Relaxed surfaces of Zr5Ga5In7Sn3 (I4/m)

Miller indices refer to the conventional cell with roughly a = 9.4 Å, c = 18.8 Å. A slab's termination, or an adsorbate's site, needn't be the most stable one. Unless it was free, the lattice is the bulk crystal's, which may come from another functional.

A (101) slab (20 Ga, 28 In, 12 Sn and 20 Zr atoms), relaxed in r2SCAN with the first 38 atoms held:
80
Lattice="9.3166 0 0 -4.6583 10.6714 0 0 0 31.5859" pbc="T T F"
In 5.607 5.572 11.944
Ga -1.885 8.148 12.172
In 4.658 0 12.36
Ga 6.543 2.524 12.548
In -0.948 5.099 12.775
Zr 0.904 7.712 12.992
In 2.778 10.276 13.174
Zr 0 2.112 13.384
In 1.852 4.705 13.588
Ga 3.726 7.344 13.828
In -3.753 9.851 14.051
Ga 2.774 1.709 14.226
Sn 4.658 4.319 14.455
Zr -2.798 6.885 14.695
Sn -0.941 9.45 14.877
Zr 5.562 1.335 15.075
In 7.465 3.877 15.295
Ga 0 6.323 15.428
Sn 1.86 9.049 15.704
Ga 8.384 0.906 15.882
In 0.948 3.482 16.108
Zr 2.798 6.096 16.322
In 4.658 8.638 16.551
Zr 1.861 0.508 16.779
In 3.71 3.122 16.994
Ga 5.591 5.699 17.219
Sn -1.86 8.227 17.398
Ga 4.658 0.281 17.674
In 6.51 2.728 17.807
Zr -0.904 5.27 18.026
Sn 0.941 7.826 18.224
Zr 2.798 10.39 18.406
Sn 0 2.286 18.646
Ga 1.885 4.895 18.876
In 3.753 7.425 19.05
Ga -3.726 9.932 19.273
In 2.806 1.9 19.513
Zr 4.658 4.493 19.717
In 0.802 7.796 7.682
Ga -0.777 5.329 7.83
In -0.237 2.088 7.87
Zr 2.78 10.179 8.3
In 3.655 7.162 8.373
Sn 2.716 1.667 8.716
Zr 1.79 4.492 8.655
Ga -3.731 9.77 8.797
In -2.816 6.895 9.006
Ga 4.624 4.286 9.186
Sn 5.537 1.405 9.561
Zr -0.909 9.483 9.796
Zr 7.428 3.747 10.139
Sn -0.03 6.424 10.313
Ga 1.897 8.864 10.542
In 8.392 0.869 10.677
Ga 0.934 3.182 10.879
In 2.839 5.954 11.067
Zr 4.653 8.566 11.431
In 1.858 0.437 11.485
Zr 3.744 2.878 11.799
In -2.809 6.955 19.995
Zr -0.873 9.489 19.979
In 5.576 1.429 20.379
Ga 7.424 4.202 20.551
In -0.027 6.52 20.772
Ga 1.879 9.264 20.942
In 8.423 1.053 21.215
Zr 0.928 3.686 21.22
Zr 4.647 8.678 21.633
In 2.813 6.171 21.76
Ga 3.731 3.387 22.227
In 1.875 0.536 22.251
Ga -1.936 8.331 22.63
Zr 6.496 2.952 22.81
In 5.597 5.865 22.795
Sn 4.709 0.282 23.065
Zr 0.792 7.955 23.147
Sn -0.777 5.259 23.583
Ga -0.295 2.316 23.738
In 2.912 10.281 23.769
Sn 1.942 3.787 24.262

A (101) slab (20 Ga, 28 In, 12 Sn and 20 Zr atoms), relaxed in r2SCAN with the first 39 atoms held:
80
Lattice="9.3166 0 0 -4.6583 10.6714 0 0 0 31.4881" pbc="T T F"
In 1.88 0.395 11.724
Zr 3.754 2.959 11.906
In 5.607 5.572 12.122
Ga -1.885 8.148 12.35
In 4.658 0 12.538
Ga 6.543 2.524 12.726
In -0.948 5.099 12.953
Zr 0.904 7.712 13.17
In 2.778 10.276 13.352
Zr 0 2.112 13.562
In 1.852 4.705 13.766
Ga 3.726 7.344 14.006
In -3.753 9.851 14.229
Ga 2.774 1.709 14.404
Sn 4.658 4.319 14.633
Zr -2.798 6.885 14.874
Sn -0.941 9.45 15.056
Zr 5.562 1.335 15.254
In 7.465 3.877 15.473
Ga 0 6.323 15.606
Sn 1.86 9.049 15.882
Ga 8.384 0.906 16.06
In 0.948 3.482 16.286
Zr 2.798 6.096 16.501
In 4.658 8.638 16.729
Zr 1.861 0.508 16.957
In 3.71 3.122 17.172
Ga 5.591 5.699 17.398
Sn -1.86 8.227 17.576
Ga 4.658 0.281 17.852
In 6.51 2.728 17.985
Zr -0.904 5.27 18.204
Sn 0.941 7.826 18.402
Zr 2.798 10.39 18.584
Sn 0 2.286 18.824
Ga 1.885 4.895 19.054
In 3.753 7.425 19.228
Ga -3.726 9.932 19.451
In 2.806 1.9 19.691
Sn 6.445 2.725 7.371
Ga -0.804 4.98 7.872
In 0.8 7.779 7.863
In -0.053 2.079 8.06
Zr 2.784 10.258 8.447
In 3.67 7.181 8.549
Zr 1.828 4.479 8.811
Sn 2.79 1.643 8.911
Ga -3.742 9.723 8.931
In -2.783 6.844 9.234
Ga 4.678 4.235 9.254
Sn 5.556 1.311 9.887
Zr -0.922 9.446 9.978
Zr 7.429 3.736 10.334
Sn -0.049 6.378 10.402
Ga 1.891 8.845 10.693
In 8.441 0.866 10.851
Ga 0.944 3.193 11.062
In 2.84 5.981 11.238
Zr 4.635 8.571 11.609
Zr 4.678 4.543 19.795
In -2.792 6.972 20.155
Zr -0.886 9.513 20.163
In 5.56 1.461 20.564
Ga 7.431 4.23 20.728
In -0.005 6.529 20.928
Ga 1.868 9.243 21.103
In 8.388 0.994 21.287
Zr 0.934 3.679 21.433
Zr 4.645 8.664 21.806
In 2.833 6.094 22.018
Ga 3.77 3.35 22.411
In 1.884 0.574 22.51
Ga -1.928 8.305 22.766
In 5.624 5.846 22.936
Zr 6.578 2.944 22.967
Sn 4.72 0.303 23.248
Zr 0.817 7.944 23.307
Ga -0.15 2.097 23.725
Sn -0.784 5.316 23.7
In 2.935 10.298 23.919

A (123) slab (30 Ga, 42 In, 18 Sn and 30 Zr atoms), relaxed in r2SCAN with the first 44 atoms held:
120
Lattice="11.6438 0 0 -3.7273 20.4964 0 0 0 25.3039" pbc="T T F"
Zr 0.74 8.155 10.723
In 9.294 8.907 10.82
Ga 6.31 9.617 10.993
Sn 3.069 10.291 10.992
Ga 0.005 11.001 11.115
In 8.535 11.726 11.192
Zr 5.4 12.406 11.262
In 2.326 13.127 11.335
Zr -0.748 13.849 11.408
In 7.76 14.529 11.478
Ga 4.646 15.254 11.555
Sn 1.583 15.964 11.679
Ga -1.659 16.638 11.678
In 7.001 17.348 11.85
Zr 3.911 18.1 11.947
Sn 0.829 18.791 12.04
Zr -2.263 19.482 12.15
Sn 6.284 20.2 12.208
Ga 6.866 0.42 12.278
In 3.799 1.131 12.405
Ga 0.767 1.844 12.48
In 9.242 2.546 12.532
Zr 6.125 3.231 12.616
In 3.075 3.974 12.718
Zr -0.025 4.68 12.835
In 8.483 5.364 12.904
Ga 5.392 6.044 12.959
In 2.326 6.775 13.081
Ga -0.741 7.507 13.203
In 7.812 8.186 13.258
Zr 4.676 8.87 13.327
In 1.576 9.576 13.444
Zr -1.473 10.319 13.547
In 7.053 11.005 13.63
Ga 3.885 11.707 13.682
In 0.852 12.42 13.757
Ga -2.214 13.13 13.884
Sn 6.284 13.847 13.954
Zr 3.187 14.565 14.012
Sn 0.095 15.256 14.122
Zr 8.657 15.947 14.215
In 5.566 16.699 14.312
Ga 2.583 17.409 14.485
Sn -0.659 18.082 14.484
Sn 6.928 2.466 7.258
In 6.187 5.36 7.549
In 0.861 3.86 7.738
In -0.048 6.702 7.733
Ga 10.308 2.073 7.774
Ga 3.995 3.481 7.758
Sn 5.434 8.182 7.893
Zr 9.067 4.669 8.009
Ga 8.402 7.521 7.983
Ga 2.127 8.897 8.114
Zr 3.106 6.19 8.238
In -0.858 9.541 8.19
Sn 4.611 11.102 8.301
Zr 7.496 10.253 8.625
Sn -1.611 12.356 8.564
In 3.867 13.902 8.638
Ga 6.858 13.175 8.708
Zr 1.585 11.668 8.887
Ga 0.866 14.553 8.904
In -2.363 15.239 8.881
In 3.107 16.699 8.888
Zr 6.04 15.906 9.31
In -3.125 18.019 9.273
In 2.399 19.469 9.284
Ga 5.36 18.72 9.387
In -0.022 0.37 9.514
Zr 0.076 17.335 9.606
Ga -0.688 20.161 9.586
In 5.252 1.712 9.669
Zr 8.313 1.11 9.882
Ga 7.435 3.862 10.088
Zr 2.305 2.525 10.18
In 10.8 3.25 10.244
In 4.642 4.632 10.302
Ga 1.445 5.353 10.412
Sn 10.045 6.103 10.398
Zr 6.88 6.732 10.563
Sn 3.942 7.54 10.637
Ga 8.012 18.8 14.61
Zr 1.591 20.181 14.61
In 2.221 0.378 14.803
In 4.738 19.503 14.769
Zr 10.927 1.189 14.85
In 7.699 1.812 14.971
Ga 4.762 2.54 15.06
Sn 1.504 3.317 15.28
Zr 3.805 5.406 15.261
Ga 10.237 4.031 15.354
Zr 9.512 6.845 15.473
In 7.092 4.709 15.611
Sn 0.783 6.139 15.813
Sn 6.284 7.524 15.812
Ga 3.096 8.224 15.863
Zr 2.342 11.047 15.904
Ga 8.706 9.683 16.09
Zr 8.003 12.522 16.123
In 0.033 8.965 16.167
In 5.497 10.368 16.172
In -0.683 11.744 16.505
In 4.784 13.162 16.548
Zr 0.829 16.673 16.544
Ga 1.618 13.812 16.581
Ga 7.22 15.254 16.801
Zr 6.551 18.077 16.819
In -1.459 14.523 16.916
In 4.053 16.022 16.867
Zr 3.051 1.728 17.206
Ga 0.109 19.465 17.228
In -2.174 17.327 17.293
In 3.118 18.776 17.327
Ga 9.503 0.245 17.39
Zr 8.787 2.937 17.453
In -2.989 20.156 17.522
Sn 6.241 1.157 17.62
In 5.101 3.948 17.681
Sn 0.027 2.546 17.867

A (211) slab (30 Ga, 42 In, 18 Sn and 30 Zr atoms), relaxed in r2SCAN with the first 45 atoms held:
120
Lattice="11.6438 0 0 0.462 17.5773 0 0 0 27.2258" pbc="T T F"
Ga 1.203 3.211 11.599
Ga 10.593 6.762 11.582
Ga 8.374 10.255 11.572
Ga 6.31 13.891 11.637
Ga 3.885 17.296 11.61
In 4.294 2.755 12.106
Sn 2.095 6.271 12.11
In 11.488 9.753 12.101
In 9.294 13.322 12.097
In 7.053 16.829 12.136
Zr 7.43 2.285 12.607
Zr 5.191 5.789 12.645
Zr 2.979 9.285 12.599
Zr 0.74 12.789 12.636
Zr 10.17 16.346 12.63
In 10.529 1.764 13.097
Sn 8.284 5.282 13.127
In 6.053 8.789 13.128
Sn 3.822 12.295 13.129
In 1.576 15.813 13.158
Zr 1.935 1.231 13.625
Zr 11.365 4.789 13.62
Zr 6.915 11.789 13.611
Zr 4.676 15.292 13.648
Zr 9.127 8.292 13.657
In 5.053 0.748 14.119
Sn 10.011 11.307 14.146
In 7.812 14.822 14.15
In 2.812 4.255 14.159
In 0.618 7.824 14.155
Ga 8.221 0.282 14.646
Ga 5.795 3.687 14.618
Ga 3.732 7.323 14.684
Ga 1.513 10.816 14.673
Ga 10.903 14.366 14.656
Sn 9.037 3.279 15.154
Sn 6.796 6.794 15.174
In 4.579 10.283 15.16
In 2.326 13.825 15.164
In 11.716 17.366 15.167
Ga 0.457 2.75 15.644
Ga 10.038 6.385 15.709
Ga 7.612 9.791 15.681
Ga 5.392 13.284 15.671
Ga 3.138 16.834 15.654
Ga 2.465 4.031 7.695
Ga 4.567 0.318 7.8
In 5.237 3.247 7.792
In 2.965 6.866 7.837
Ga 11.755 7.437 7.771
In 0.699 10.333 7.819
Ga 9.452 11.036 7.825
Sn 10.245 13.783 7.94
In 7.897 17.462 7.896
In 9.069 5.778 8.65
In 6.85 9.263 8.586
In 2.361 16.344 8.6
Sn 11.32 2.245 8.654
Zr 5.965 6.256 8.75
Sn 4.662 12.852 8.671
Zr 8.239 2.756 8.807
Zr 3.75 9.851 8.801
Zr 1.566 13.319 8.828
Zr 10.891 16.81 8.772
Zr 2.675 1.717 9.618
Zr 9.859 8.757 9.622
Zr 0.466 5.186 9.667
Zr 7.574 12.234 9.693
Zr 5.334 15.752 9.714
In 8.407 15.234 9.813
Sn 5.85 1.272 10.097
In 3.651 4.76 10.07
In 1.383 8.288 10.062
In 10.812 11.792 10.122
Ga 6.762 4.338 10.633
Ga 4.555 7.807 10.619
Ga 2.146 11.241 10.628
Ga 11.618 14.824 10.644
Ga 9.02 0.771 10.66
In 0.43 0.235 11.021
In 9.826 3.786 11.032
In 7.581 7.31 11.001
Sn 5.337 10.816 11.038
Sn 3.108 14.325 11.061
In 3.556 2.239 16.236
In 1.375 5.802 16.246
Sn 6.332 16.385 16.292
In 10.697 9.375 16.436
In 8.561 12.777 16.44
Zr 6.776 1.862 16.564
Zr 4.543 5.291 16.602
Zr 2.236 8.856 16.624
Zr 11.759 12.43 16.583
Zr 9.467 15.884 16.581
In 5.166 8.255 17.168
Zr 10.59 4.278 17.436
Zr 3.944 14.878 17.431
Zr 1.139 0.753 17.521
Zr 8.266 7.664 17.514
Zr 6.068 11.273 17.537
In 3.088 11.929 17.481
Sn 0.917 15.36 17.54
In 9.757 1.324 17.582
Sn 7.501 4.667 17.639
In 4.188 0.21 18.416
Sn 2.012 3.788 18.393
In 11.41 7.212 18.439
In 6.906 14.308 18.436
Ga 0.881 10.388 18.547
Ga 4.931 3.177 18.606
Ga 10.259 13.991 18.562
Ga 7.976 17.354 18.566
Ga 2.784 6.714 18.687
In 8.964 10.587 18.706
Ga 6.587 9.105 19.42
In 5.646 6.41 19.506
In 3.768 9.665 19.457
Sn 10.722 16.697 19.545
Sn 11.039 11.949 20.138
In 6.539 1.688 20.364

A (112) slab (20 Ga, 28 In, 12 Sn and 20 Zr atoms), relaxed in r2SCAN:
80
Lattice="11.6438 0 0 0 13.1757 0 0 0 25.8641" pbc="T T F"
Sn 5.976 3.434 7.459
Sn 11.402 4.52 7.752
In 11.473 11.226 7.844
Zr 2.68 4.069 8.076
Ga 3.107 10.675 8.177
Ga 8.438 12.063 8.334
In 5.177 6.009 8.515
Zr 8.313 5.248 8.584
In 5.348 12.366 8.579
In 10.603 0.75 8.699
Ga 1.985 6.66 8.841
Sn 10.724 7.202 8.883
Zr 1.917 13.156 9.053
In 4.356 1.89 9.417
Ga 7.459 7.882 9.364
In 4.533 8.668 9.409
Zr 7.479 1.372 9.668
Ga 1.077 2.576 9.775
In 9.667 9.839 9.767
In 9.869 3.235 10.046
Zr 1.106 9.234 9.984
Ga 6.562 3.985 10.467
Zr 6.794 10.543 10.709
In 3.692 4.592 10.789
In 3.636 11.205 10.886
Ga 0.337 11.854 10.898
Zr 0.458 5.142 11.038
Sn 9.131 12.511 11.175
In 9.102 5.889 11.29
Ga 5.812 0.037 11.579
Zr 6.029 6.585 11.726
In 2.863 7.248 11.732
In 2.871 0.688 11.859
Zr 11.347 1.333 12.049
Ga 11.309 7.848 12.003
In 8.334 8.542 12.314
Sn 8.316 1.969 12.392
Ga 5.191 9.192 12.676
Zr 5.285 2.638 12.806
Sn 2.134 3.325 12.929
Sn 2.055 9.851 12.935
Zr 10.548 10.537 13.058
Ga 10.642 3.983 13.188
Sn 7.517 11.206 13.473
In 7.499 4.634 13.55
Zr 4.486 11.843 13.815
Ga 4.524 5.328 13.861
In 1.318 12.487 14.005
In 1.326 5.928 14.132
Zr 9.804 6.591 14.138
Ga 10.021 13.139 14.285
In 6.731 7.287 14.574
Sn 6.702 0.665 14.689
Zr 3.731 8.034 14.826
Ga 3.852 1.322 14.966
In 0.553 1.971 14.978
In 0.498 8.584 15.075
Zr 9.039 2.633 15.155
Ga 9.271 9.191 15.397
In 5.964 9.941 15.818
Zr 3.083 3.942 15.88
In 6.166 3.337 16.097
Ga 3.112 10.599 16.089
Zr 8.354 11.804 16.196
In 11.477 11.285 16.447
In 11.3 4.507 16.455
Ga 8.374 5.294 16.5
Zr 2.272 0.02 16.811
Sn 5.109 5.974 16.981
Ga 2.204 6.515 17.023
In 5.23 12.425 17.165
In 10.485 0.809 17.285
In 10.656 7.166 17.349
Zr 7.52 7.927 17.28
Ga 7.395 1.113 17.53
Ga 1.082 2.501 17.687
Zr 1.509 9.107 17.788
In 4.36 1.95 18.02
Sn 4.431 8.656 18.112
Sn 9.858 9.741 18.405

A (121) slab (30 Ga, 42 In, 18 Sn and 30 Zr atoms), relaxed in r2SCAN with the first 44 atoms held:
120
Lattice="11.6438 0 0 -0.462 17.5773 0 0 0 27.0649" pbc="T T F"
Zr 10.433 3.763 11.359
In 4.842 8.752 11.421
Zr 10.903 13.792 11.572
Sn 5.822 1.235 11.651
Ga 0.305 6.248 11.773
Sn 6.334 11.271 11.848
Ga 0.741 16.33 11.928
In 7.298 3.773 12.042
Zr 1.792 8.736 12.171
Sn 7.822 13.78 12.269
Zr 2.725 1.26 12.371
In 8.78 6.278 12.476
Ga 3.27 11.231 12.567
In 9.318 16.294 12.669
Ga 4.184 3.78 12.771
In 10.318 8.732 12.862
Zr 4.729 13.751 12.968
Sn 11.276 1.23 13.07
Zr 5.663 6.274 13.167
In 0.156 11.237 13.296
Ga 6.251 16.257 13.41
Sn 1.121 3.74 13.491
Ga 7.15 8.763 13.565
Sn 1.633 13.776 13.687
Zr 8.195 1.218 13.767
In 2.613 6.258 13.917
Zr 8.665 11.247 13.98
In 3.161 16.281 14.091
Ga 9.523 3.818 14.16
In 4.117 8.77 14.282
Ga 10.131 13.789 14.408
In 5.104 1.209 14.525
Zr 11.157 6.224 14.631
In 5.591 11.258 14.705
Zr 0.025 16.292 14.779
In 6.539 3.729 14.885
Ga 1.051 8.726 15.002
In 7.064 13.745 15.128
Ga 2.121 1.12 15.251
In 8.021 6.234 15.319
Zr 2.517 11.269 15.43
In 8.569 16.258 15.493
Zr 3.449 3.72 15.644
Sn 9.549 8.74 15.723
Ga 7.296 16.92 7.528
Sn 2.49 3.611 7.551
Sn 1.412 11.177 7.593
Zr 7.04 6.523 7.891
Ga 8.579 8.909 7.931
Sn 4.055 6.122 7.986
In 2.988 13.782 7.996
In 4.641 16.315 8.153
Zr 9.546 1.291 8.372
Ga 11.205 3.685 8.439
In 5.406 8.891 8.351
Zr 10.04 11.396 8.575
In 6.459 1.484 8.694
Ga 0.086 13.805 8.702
Sn 7.02 11.301 8.783
In 8.041 3.872 9.013
Zr 1.109 6.149 9.123
Ga 2.486 8.743 9.138
Ga 3.5 1.295 9.243
Sn 8.531 13.871 9.18
Sn 9.677 6.289 9.298
Zr 1.555 16.292 9.28
In 10.131 16.293 9.545
In 11.111 8.788 9.735
Zr 4.017 11.276 9.767
Ga 5.423 13.857 9.921
In 0.468 1.237 9.985
Zr 4.872 3.812 10.03
Ga 6.332 6.324 10.458
In 0.885 11.263 10.459
In 1.879 3.681 10.582
Zr 7.076 16.228 10.63
Zr 7.842 8.818 10.849
In 2.372 13.784 10.855
Ga 8.924 1.242 11.007
In 3.358 6.262 11.036
Ga 9.423 11.279 11.234
In 3.927 16.273 11.15
Ga 4.151 13.707 15.783
Sn 10.469 1.19 15.938
Ga 4.95 6.262 15.932
In 11.056 11.263 16.135
Zr 5.57 16.245 16.099
Zr 6.359 8.853 16.347
Sn 0.298 3.818 16.384
Ga 7.488 1.128 16.493
In 0.899 13.795 16.51
In 1.812 6.253 16.74
Zr 8.95 3.626 16.946
Ga 7.888 11.311 16.947
Zr 9.415 13.792 17.177
In 2.265 16.273 17.3
Sn 3.305 8.826 17.403
In 4.164 1.161 17.658
Zr 0.261 8.684 17.725
Zr 1.077 1.34 17.792
Sn 4.922 11.229 17.831
Ga 10.321 6.141 17.937
Ga 10.848 16.334 17.898
Sn 5.783 3.646 18.007
In 7.367 6.085 18.238
In 6.44 13.756 18.233
Ga 1.62 11.32 18.294
Zr 3.365 13.681 18.405
Ga 2.607 3.774 18.563
Zr 4.167 6.234 18.576
In 7.969 16.188 18.59
In 8.718 8.824 18.724
In 9.759 1.286 19.02
In 10.323 11.342 18.977
Ga 4.839 16.167 19.004
Zr 6.78 1.024 19.075
Ga 6.033 8.209 19.444
In 0.372 13.98 19.392
In 11.397 3.715 19.453
In 1.162 6.331 19.729
